Relaxed structures: ZrS2 on HfSe2

In the stack, the two sheets are strained by up to about 3% to share a cell.

The stack (Hf7S14Se14Zr7), relaxed in r2SCAN+rVV10:
42
Lattice="9.8305 0 0 4.9152 8.5135 0 0 0 23.3493" pbc="T T F"
Se 4.214 0.811 6.984
Se 10.532 2.028 6.984
Se 7.022 3.244 6.984
Se 3.51 4.459 6.984
Se 9.831 5.676 6.987
Se 6.32 6.892 6.984
Se 12.639 8.108 6.984
Hf 0 0 8.558
Hf 6.319 1.216 8.557
Hf 2.809 2.434 8.558
Hf 9.129 3.649 8.559
Hf 5.618 4.864 8.557
Hf 11.936 6.081 8.559
Hf 8.427 7.297 8.558
Se 2.105 0.409 10.123
Se 8.423 1.619 10.129
Se 4.917 2.838 10.137
Se 11.233 4.054 10.135
Se 7.727 5.272 10.13
Se 4.215 6.483 10.123
Se 10.533 7.702 10.134
S 5.928 0.983 13.478
S 9.442 2.198 13.484
S 3.12 3.412 13.479
S 6.626 4.628 13.483
S 10.139 5.845 13.477
S 13.649 7.066 13.49
S 7.333 8.274 13.489
Zr 0.31 0.169 14.908
Zr 3.821 1.387 14.908
Zr 7.331 2.603 14.907
Zr 10.842 3.819 14.909
Zr 4.524 5.035 14.908
Zr 8.035 6.251 14.908
Zr 11.544 7.468 14.907
S 8.032 0.576 16.332
S 1.715 1.792 16.332
S 5.225 3.007 16.332
S 8.736 4.225 16.334
S 12.246 5.439 16.333
S 5.928 6.656 16.334
S 9.44 7.872 16.332
